Relaxed structures: amorphous Ge13Te55Se32

A learned potential made each cell by melting and quenching, and DFT then relaxed it at 0 K.

A cell of the glass, with its volume free (13 Ge, 32 Se and 55 Te atoms), relaxed in r2SCAN+rVV10:
100
Lattice="14.9975 0 0 0 14.9975 0 0 0 14.9975" pbc="T T T"
Se 6.451 2.61 0.038
Te 7.569 12.651 0.15
Se 2.537 1.88 0.167
Ge 3.581 14.803 0.356
Se 2.163 12.928 0.749
Ge 1.28 7.636 0.834
Te 14.312 14.222 0.812
Se 10.361 3.526 0.875
Se 14.455 3.572 0.853
Te 7.966 7.761 0.859
Ge 12.416 2.354 1.213
Te 6.448 4.925 1.273
Se 11.804 6.726 1.267
Se 2.461 5.632 1.387
Ge 12.837 8.833 1.706
Te 8.911 10.943 1.883
Te 9.914 0.046 2.302
Se 0.033 8.548 2.621
Se 4.83 10.675 2.626
Se 4.74 14.731 2.584
Ge 3.403 12.483 2.748
Ge 14.833 2.873 3.107
Te 6.37 7.491 3.151
Te 11.217 12.677 3.342
Se 1.026 0.819 3.433
Se 12.652 2.007 3.559
Se 4.255 3.409 3.572
Se 11.568 9.535 3.569
Ge 2.588 5.21 3.719
Te 8.886 3.989 3.83
Ge 3.287 1.298 3.926
Te 7.892 0.422 4.143
Te 7.359 11.467 4.139
Se 1.831 12.17 4.443
Te 8.993 6.654 4.516
Se 0.536 4.477 4.716
Te 11.987 6.388 4.822
Se 3.455 6.912 4.995
Te 13.257 13.857 5.092
Te 3.682 10.726 5.745
Te 9.637 12.124 5.771
Te 12.861 8.913 6.113
Se 9.383 0.777 6.199
Te 3.221 0.209 6.294
Ge 8.856 3.092 6.291
Te 12.451 4.231 6.517
Te 6.655 9.08 6.476
Se 6.542 3.489 6.685
Te 14.012 11.755 6.7
Te 5.835 14.463 6.676
Te 2.282 6.556 7.535
Te 2.841 3.838 7.565
Se 9.854 7.734 7.796
Te 14.887 1.105 7.9
Se 10.306 4.151 7.873
Te 7.722 11.217 8.059
Te 12.246 0.215 8.153
Se 14.171 8.266 8.303
Te 2.585 10.486 8.265
Te 5.697 7.341 8.368
Ge 6.292 2.69 8.886
Te 11.925 12.146 8.945
Se 5.761 0.329 9.093
Te 10.1 9.811 9.385
Te 8.222 6.799 9.489
Te 14.175 4.17 9.605
Te 1.058 14.376 9.72
Te 4.27 3.956 9.966
Te 4.418 11.586 10.077
Se 8.198 3.161 10.211
Te 1.494 6.363 10.42
Te 8.097 13.658 10.412
Te 12.021 5.709 10.524
Te 12.846 8.377 10.486
Te 11.736 1.127 10.779
Ge 9.127 1.046 10.899
Se 3.479 7.808 11.41
Te 10.399 12.503 11.409
Se 0.751 10.333 11.487
Te 0.78 3.226 11.711
Te 4.371 1.269 11.822
Te 0.017 0.587 12.003
Te 6.745 9.776 12.024
Te 2.483 12.15 12.046
Ge 1.83 8.666 12.861
Te 9.307 6.417 13.079
Te 9.242 9.249 13.188
Se 9.069 1.125 13.287
Te 10.488 3.324 13.322
Se 3.711 4.933 13.256
Se 4.994 14.292 13.498
Te 12.031 6.351 13.725
Se 0.329 7 13.723
Ge 4.391 2.819 13.915
Te 14.171 12.248 13.906
Te 5.747 6.531 14.09
Te 5.722 10.701 14.455
Te 12.236 10.453 14.68
Se 12.152 0.372 14.911
Se 2.634 9.426 14.97

A cell of the glass, with its volume free (13 Ge, 32 Se and 55 Te atoms), relaxed in r2SCAN+rVV10:
100
Lattice="15.0382 0 0 0 15.0382 0 0 0 15.0382" pbc="T T T"
Se 8.405 2.763 0.84
Te 9.733 9.119 0.794
Se 5.378 8.846 0.975
Te 11.807 7.31 1.2
Se 1.144 1.376 1.477
Ge 2.034 11.135 1.529
Se 3.945 12.494 1.469
Te 3.726 4.251 1.599
Se 13.731 4.309 1.694
Ge 13.73 10.346 1.667
Te 3.925 1.504 1.841
Te 10.505 14.249 1.785
Se 0.022 12.325 1.905
Te 7.627 12.138 2.105
Se 14.946 8.34 2.278
Te 6.875 1.584 2.511
Ge 0.427 3.125 2.825
Te 11.53 3.765 3.225
Te 6.113 9.891 3.161
Te 11.626 10.731 3.165
Te 12.438 0.508 3.357
Te 8.321 7.979 3.351
Te 2.004 9.315 3.387
Se 2.107 4.675 3.521
Te 11.096 6.495 3.791
Te 6.791 4.24 3.861
Se 14.853 2.083 4.895
Se 5.502 13.862 4.902
Te 9.137 3.226 5.022
Te 4.4 7.136 4.994
Se 12.955 11.673 5.194
Se 9.281 12.612 5.17
Se 1.703 13.194 5.584
Te 10.921 0.737 5.669
Te 7.059 6.623 5.761
Se 13.938 7.776 5.828
Te 4.82 2.703 5.857
Te 14.314 4.124 6.309
Ge 7.198 12.993 6.292
Se 10.461 8.899 6.405
Se 1.767 10.989 6.436
Ge 12.734 9.722 6.502
Ge 3.739 14.035 6.544
Ge 9.243 10.871 6.785
Se 2.996 1.187 7.044
Se 6.872 10.694 6.97
Te 10.307 5.577 7.084
Ge 3.006 6.223 7.09
Se 1.512 4.356 7.519
Te 12.635 14.575 7.591
Se 7.535 14.57 8.03
Te 6.121 3.852 8.054
Ge 14.75 7.907 8.073
Se 2.082 8.196 8.155
Te 10.013 3.081 8.276
Se 4.345 12.78 8.468
Ge 2.111 11.918 8.605
Se 13.66 9.963 8.677
Se 4.441 5.662 8.919
Se 10.178 11.513 8.86
Se 0.649 13.713 9.135
Te 11.349 6.829 9.444
Ge 9.287 13.652 9.395
Se 11.098 0.193 9.479
Te 7.558 8.45 9.45
Te 13.943 5.919 9.558
Te 5.015 9.306 10.277
Te 5.16 1.532 10.417
Te 2.419 1.855 10.381
Te 7.535 5.902 10.452
Se 1.734 10.561 10.544
Te 10.171 4.207 10.971
Te 6.856 11.647 11.146
Ge 0.358 12.475 11.161
Se 12.381 2.764 11.318
Te 12.794 12.28 11.297
Se 8.645 13.601 11.658
Te 8.328 2.12 11.909
Te 10.637 9.144 12.031
Te 4.453 12.759 12.157
Te 2.733 6.641 12.267
Te 6.04 3.586 12.738
Te 5.263 7.554 12.835
Te 5.277 0.206 12.977
Te 2.274 2.341 13.144
Te 13.021 8.295 13.171
Se 1.237 13.372 13.171
Te 14.615 0.342 13.31
Te 0.43 4.405 13.274
Te 8.788 7.29 13.271
Te 12.403 13.71 13.638
Te 13.005 3.078 13.815
Te 10.617 5.361 13.897
Te 2.08 10.047 14.147
Se 13.51 10.522 14.317
Te 7.591 11.43 14.525
Te 9.79 0.905 14.741
Te 6.397 5.553 14.732
Te 1.434 7.357 14.661
Ge 4.802 10.971 14.724

A cell of the glass, with its volume free (13 Ge, 32 Se and 55 Te atoms), relaxed in r2SCAN+rVV10:
100
Lattice="14.9753 0 0 0 14.9753 0 0 0 14.9753" pbc="T T T"
Se 6.675 13.757 0.102
Te 2.14 1.541 0.36
Se 7.632 5.755 0.473
Se 10.309 12.639 0.513
Te 9.753 1.827 0.602
Te 11.125 5.908 0.632
Te 4.033 9.845 0.614
Ge 7.502 0.653 1.289
Se 5.785 2.255 1.365
Te 1.421 10.119 1.59
Ge 8.192 12.771 1.648
Te 0.092 4.466 1.707
Se 12.563 7.706 1.728
Te 3.416 6.07 1.93
Ge 7.166 4.071 2.058
Se 7.566 10.543 2.117
Se 9.247 3.173 2.723
Te 3.383 13.969 2.663
Te 4.808 8.31 2.769
Te 13.402 10.68 3.056
Ge 13.722 6.2 3.154
Te 12.334 1.378 3.348
Se 8.165 14.447 3.326
Te 12.309 13.376 3.398
Te 0.133 13.409 3.497
Te 0.165 1.344 3.939
Te 9.248 7.429 3.987
Se 6.042 4.556 4.09
Se 4.525 12.204 4.118
Se 12.354 4.68 4.38
Te 2.208 5.495 4.38
Te 3.593 1.266 4.459
Se 0.365 7.264 4.558
Se 12.753 9.319 5.119
Ge 7.49 6.004 5.266
Te 2.615 10.918 5.282
Se 11.081 2.012 5.475
Te 7.441 10.46 5.48
Ge 10.741 5.974 5.574
Te 9.367 12.488 5.735
Te 7.294 1.778 6.186
Se 5.785 7.402 6.234
Te 4.99 0.164 6.505
Se 9.002 4.652 6.589
Te 1.796 13.072 6.822
Te 14.584 1.227 6.856
Te 10.973 14.883 7.007
Te 14.366 9.783 7.121
Se 4.399 3.804 7.205
Te 0.216 3.846 7.293
Se 12.181 6.809 7.269
Te 13.3 12.297 7.563
Ge 4.723 6.062 7.886
Se 8.806 8.403 7.908
Te 6.686 11.788 7.873
Se 2.644 7.247 8.03
Te 10.634 11.785 8.16
Te 8.631 0.91 8.418
Ge 2.469 3.285 8.548
Ge 10.602 7.288 8.97
Se 2.625 0.989 9.148
Te 5.257 9.882 9.21
Te 2.703 12.418 9.419
Ge 7.184 8.174 9.626
Te 12.258 3.111 9.745
Te 13.627 0.674 9.785
Se 6.018 6.071 9.875
Te 6.149 2.004 10.241
Te 9.647 5.203 10.183
Ge 2.038 6.495 10.198
Te 0.864 10.519 10.169
Se 14.71 6.99 10.256
Se 11.667 8.776 10.463
Se 2.776 4.32 10.642
Te 5.8 14.257 11.077
Te 1.038 1.027 11.224
Te 13.756 12.074 11.162
Se 9.195 12 11.671
Se 7.917 8.656 11.875
Te 8.817 14.481 11.99
Te 10.931 2.564 12.198
Ge 10.217 8.141 12.228
Te 4.439 11.609 12.217
Te 14.226 5.484 12.316
Te 2.979 7.784 12.278
Te 7.26 3.138 12.495
Se 10.492 5.826 12.654
Se 11.376 0.174 12.781
Te 3.912 0.678 13.151
Se 4.946 3.986 13.344
Te 14.438 12.351 13.822
Ge 9.396 11.139 13.91
Se 11.033 9.413 14.029
Te 3.068 13.12 13.985
Te 5.479 6.347 14.061
Te 1.288 6.402 14.116
Te 0.112 9.629 14.222
Te 14.573 0.966 14.465
Se 7.306 10.225 14.714
Te 13.049 3.67 14.865

A cell of the glass, with its volume free (13 Ge, 32 Se and 55 Te atoms), relaxed in r2SCAN+rVV10:
100
Lattice="15.138 0 0 0 15.138 0 0 0 15.138" pbc="T T T"
Te 8.971 3.622 0.517
Te 7.298 10.297 0.521
Te 6.135 14.114 0.686
Te 11.934 3.16 0.88
Te 14.648 1.822 1.32
Te 11.432 11.734 1.524
Te 8.231 6.342 1.574
Se 5.822 2.22 1.74
Te 8.523 14.74 1.727
Te 3.381 2.866 1.775
Se 2.639 7.607 1.964
Te 12.793 14.255 1.956
Se 1.664 14.046 2.14
Te 12.33 6.996 2.233
Te 0.085 10.613 2.458
Te 4.865 6.725 2.975
Te 10.004 8.144 3.014
Se 4.15 11.106 3.049
Ge 2.631 0.813 3.237
Se 0.406 4.922 3.217
Ge 2.309 9.579 3.272
Ge 14.754 2.698 3.716
Ge 6.566 2.973 3.903
Ge 2.946 12.996 3.851
Te 11.417 0.155 4.046
Se 7.559 5.12 4.102
Te 10.908 11.072 4.143
Te 8.174 11.649 4.225
Se 4.447 14.798 4.329
Se 7.978 1.261 4.792
Te 14.356 12.078 4.766
Se 1.156 1.476 5.027
Te 12.507 3.026 5.042
Ge 4.35 5.684 5.357
Ge 0.223 5.794 5.388
Te 6.782 8.566 5.408
Te 4.637 3.107 5.571
Se 2.348 8.936 5.551
Te 15.008 8.346 5.782
Te 1.583 12.664 6.076
Se 8.367 13.06 6.489
Te 12.585 14.133 6.538
Se 13.835 4.569 6.72
Se 2.263 5.322 6.653
Te 8.867 4.687 6.828
Se 12.023 7.605 6.854
Ge 8.06 2.235 6.969
Se 5.495 6.93 7.005
Se 5.061 11.079 7.073
Se 8.361 9.161 7.344
Se 11.621 9.778 7.638
Te 14.4 0.629 7.688
Ge 7.341 11.282 7.719
Se 10.061 1.295 7.933
Te 4.429 13.25 8.271
Te 13.895 10.695 8.39
Se 6.348 1.57 8.504
Te 1.508 7.192 8.541
Te 12.522 6.454 9.23
Te 8.763 14.491 9.209
Se 2.677 0.576 9.333
Te 5.199 3.901 9.268
Te 11.058 12.822 9.437
Te 9.593 4.092 9.529
Te 12.888 2.053 9.631
Se 1.426 3.925 10.028
Se 7.576 11.866 10.063
Te 4.783 8.89 10.201
Se 14.841 13.471 10.348
Te 8.528 6.458 10.413
Te 14.68 8.771 10.448
Ge 3.341 2.557 10.543
Te 3.511 6.368 10.451
Te 10.978 7.984 10.78
Te 5.121 12.449 10.832
Se 1.631 10.217 11.036
Ge 14.82 2.846 11.209
Ge 1.433 14.86 11.163
Te 10.64 11.91 11.986
Ge 0.594 12.059 12.074
Te 6.527 8.676 12.254
Se 13.707 4.513 12.492
Se 2.571 13.356 12.624
Se 0.603 1.279 12.744
Se 7.661 0.269 12.784
Se 3.904 1.814 12.774
Te 6.156 2.904 13.036
Te 8.822 4.971 13.03
Te 1.556 7.287 12.985
Te 12.147 2.616 13.352
Te 12.391 13.387 13.507
Te 5.005 5.444 13.861
Se 14.21 11.597 13.857
Te 2.321 4.886 14.182
Te 9.31 7.424 14.235
Se 7.152 12.417 14.21
Te 9.434 0.848 14.359
Te 12.552 7.824 14.724
Te 5.11 8.981 14.665
Te 0.199 8.521 15.068

A cell of the glass, with its volume free (13 Ge, 32 Se and 55 Te atoms), relaxed in r2SCAN+rVV10:
100
Lattice="15.1382 0 0 0 15.1382 0 0 0 15.1382" pbc="T T T"
Te 11.123 6.291 0
Se 7.328 14.21 0.379
Te 7.228 3.276 0.616
Ge 10.49 0.823 0.712
Te 14.108 4.935 0.843
Te 0.335 7.309 0.849
Se 9.762 3.006 1.29
Se 12.781 0.828 1.44
Se 1.815 0.306 1.562
Ge 2.272 13.105 1.708
Te 11.413 10.473 1.854
Te 2.562 4.449 2.028
Se 3.377 9.021 1.998
Te 9.311 14.035 2.065
Se 6.257 1.602 2.33
Se 6.133 6.463 2.259
Se 0.535 11.658 2.597
Se 4.418 12.7 2.626
Ge 5.271 8.451 3.325
Te 12.404 14.228 3.297
Te 12.911 5.525 3.43
Te 4.776 4.846 3.648
Ge 2.125 10.157 3.694
Te 7.043 10.363 3.722
Se 9.383 7.168 3.752
Te 13.255 9.445 3.762
Te 8.089 1.767 4.191
Te 14.13 3.254 4.398
Te 10.06 4.908 4.657
Te 1.382 4.762 4.867
Te 3.451 11.992 4.954
Te 0.966 0.469 5.128
Te 1.022 8.4 5.24
Te 11.929 0.876 5.389
Te 13.478 11.718 5.366
Te 10.291 8.894 5.45
Se 4.886 7.811 5.59
Te 7.561 4.014 5.801
Te 6.796 14.937 5.846
Te 8.493 12.837 5.941
Ge 6.475 9.517 6.127
Te 2.454 2.469 6.316
Te 12.829 7.179 6.846
Te 14.132 14.937 6.974
Se 8.455 8.768 7.248
Te 1.314 10.65 7.205
Te 3.66 14.624 7.416
Se 11.659 3.394 7.581
Te 11.877 11.086 7.604
Te 14.222 3.238 7.883
Te 10.32 13.295 8.064
Te 5.615 10.784 8.221
Te 14.773 5.948 8.4
Se 3.334 7.226 8.505
Ge 3.331 9.618 8.621
Te 1.389 13.334 8.652
Te 8.242 5.449 8.944
Se 5.142 2.97 9.099
Te 11.184 7.678 9.102
Se 8.738 1.417 9.255
Se 5.238 14.251 9.398
Ge 10.837 2.462 9.679
Ge 7.338 3.246 9.912
Se 12.225 0.594 10.085
Ge 4.68 1.126 10.53
Te 8.638 11.056 10.703
Te 15.059 11.675 10.719
Te 14.11 2.318 10.761
Te 13.226 8.037 10.833
Se 2.345 1.214 10.922
Ge 3.168 7.45 10.888
Se 3.153 9.823 11.014
Se 12.815 10.538 11.252
Te 1.625 4.14 11.44
Te 11.394 4.235 11.565
Te 9.062 5.806 11.58
Se 7.472 8.959 11.577
Se 5.096 6.305 11.655
Se 7.277 12.898 11.816
Se 1.188 6.699 11.952
Se 7.373 3.389 12.306
Te 14.309 13.896 12.354
Te 6.167 1.006 12.657
Te 2.525 14.59 12.937
Te 10.362 0.361 13.299
Se 10.784 9.78 13.31
Se 10.649 12.983 13.64
Te 13.675 1.736 13.651
Ge 8.578 9.003 13.707
Te 0.902 3.219 14.001
Ge 8.268 12.649 13.986
Te 4.997 6.725 14.167
Se 14.205 8.731 14.299
Se 2.107 12.197 14.59
Te 14.639 12.507 14.672
Te 4.236 4.11 14.757
Se 8.571 6.92 14.883
Te 3.868 0.646 15.077
Ge 11.958 8.767 15.125
Se 7.545 10.634 15.083

A cell of the glass, with its volume free (13 Ge, 32 Se and 55 Te atoms), relaxed in r2SCAN+rVV10:
100
Lattice="15.0569 0 0 0 15.0569 0 0 0 15.0569" pbc="T T T"
Te 7.149 12.595 0.241
Te 2.632 1.416 0.309
Te 5.894 8.388 0.252
Te 9.87 5.651 0.352
Te 6.298 5.212 0.532
Te 0.242 4.705 0.639
Te 3.501 5.17 1.085
Te 9.454 1.752 1.344
Te 13.751 2.453 1.28
Te 11.638 15.011 1.285
Te 1.825 9.251 1.369
Te 13.129 8.098 1.47
Te 14.637 13.624 1.508
Se 10.538 7.585 1.822
Te 5.972 10.706 1.884
Se 10.556 12.733 1.867
Te 3.275 7.255 2.801
Te 2.406 0.727 3.042
Te 2.525 13.032 3.032
Te 12.077 3.985 3.073
Te 8.801 10.151 3.209
Se 6.418 2.006 3.785
Te 8.804 1.033 3.95
Ge 11.636 12.133 3.936
Te 14.183 12.381 4.093
Te 0.357 6.892 4.288
Se 11.155 9.837 4.33
Te 4.715 12.277 4.712
Te 8.03 12.472 4.683
Te 8.748 5.308 4.824
Se 6.425 8.35 4.949
Te 11.815 2.204 5.045
Se 4.551 4.856 5.128
Ge 6.679 3.797 5.353
Te 1.592 9.071 5.45
Se 0.845 3.576 5.548
Se 10.344 13.125 5.711
Te 0.459 1.069 5.798
Te 13.074 6.516 5.791
Ge 4.975 6.946 6.198
Te 4.791 14.617 6.204
Te 10.337 4.141 6.675
Se 3.068 7.948 7.18
Ge 7.412 8.61 7.152
Te 1.611 12.41 7.206
Te 8.179 0.5 7.255
Te 14.189 4.476 7.268
Se 13.091 10.265 7.292
Te 9.988 8.277 7.354
Se 13.012 14.08 7.407
Te 6.812 2.817 7.813
Se 6.793 10.799 7.866
Se 6.264 6.781 8.223
Ge 14.237 12.161 8.166
Se 10.393 1.364 8.515
Te 0.721 1.053 8.61
Te 3.301 1.966 8.618
Se 5.126 13.773 8.591
Se 3.006 4.495 8.655
Se 0.42 8.06 8.937
Te 9.602 6.13 9.086
Se 9.809 12.613 9.073
Ge 11.409 14.347 9.166
Ge 3.087 12.689 9.389
Ge 13.655 9.444 9.468
Te 12.297 5.922 10.046
Ge 6.045 10.48 10.115
Se 3.663 10.49 10.175
Se 14.174 11.557 10.475
Ge 3.739 4.917 10.868
Se 12.151 8.301 10.93
Te 7.784 1.019 10.966
Te 13.177 2.063 11.029
Se 3.44 7.247 11.003
Ge 1.057 7.423 11.129
Se 12.78 14.597 11.109
Se 6.951 8.52 11.181
Se 6.068 4.572 11.299
Ge 8.986 12.596 11.329
Se 6.599 12.398 11.389
Te 2.003 14.022 11.425
Se 5.368 0.769 11.632
Se 14.94 5.428 11.69
Te 9.394 3.886 12.246
Se 10.129 10.775 12.277
Se 2.859 3.547 12.606
Se 0.808 9.235 12.594
Ge 5.16 2.88 12.71
Te 9.469 6.637 12.828
Te 9.228 14.687 12.847
Te 11.773 2.894 13.239
Te 7.982 9.607 13.285
Te 3.116 12.518 13.477
Te 3.104 8.814 14.009
Te 13.934 6.427 14.11
Te 0.238 0.58 14.28
Te 12.431 10.133 14.74
Te 14.775 11.544 14.655
Se 6.069 2.709 14.909
Te 4.853 14.135 14.948
